Relaxed surfaces of BaCaTe2 (R-3m)

Miller indices refer to the conventional cell with roughly a = 4.7 Å, c = 23.1 Å. A slab's termination, or an adsorbate's site, needn't be the most stable one. Unless it was free, the lattice is the bulk crystal's, which may come from another functional.

A (10-14) slab (5 Ba, 5 Ca and 10 Te atoms), relaxed in r2SCAN+rVV10:
20
Lattice="4.7177 0 0 0 9.4631 0 0 0 29.391" pbc="T T F"
Te 0 4.955 7.881
Ba 2.359 2.386 7.979
Te 0 9.329 8.062
Ca 2.359 7.151 8.207
Ca 0 0.033 11.305
Ba 0 4.742 11.346
Te 2.359 7.286 11.3
Te 2.359 2.226 11.42
Te 0 0.185 14.568
Ca 2.359 2.38 14.696
Ba 2.359 7.111 14.696
Te 0 4.575 14.823
Ba 0 0.017 18.045
Te 2.359 2.533 17.972
Ca 0 4.726 18.086
Te 2.359 6.936 18.091
Ca 2.359 7.072 21.184
Te 0 4.894 21.329
Ba 2.359 2.373 21.412
Te 0 9.267 21.51
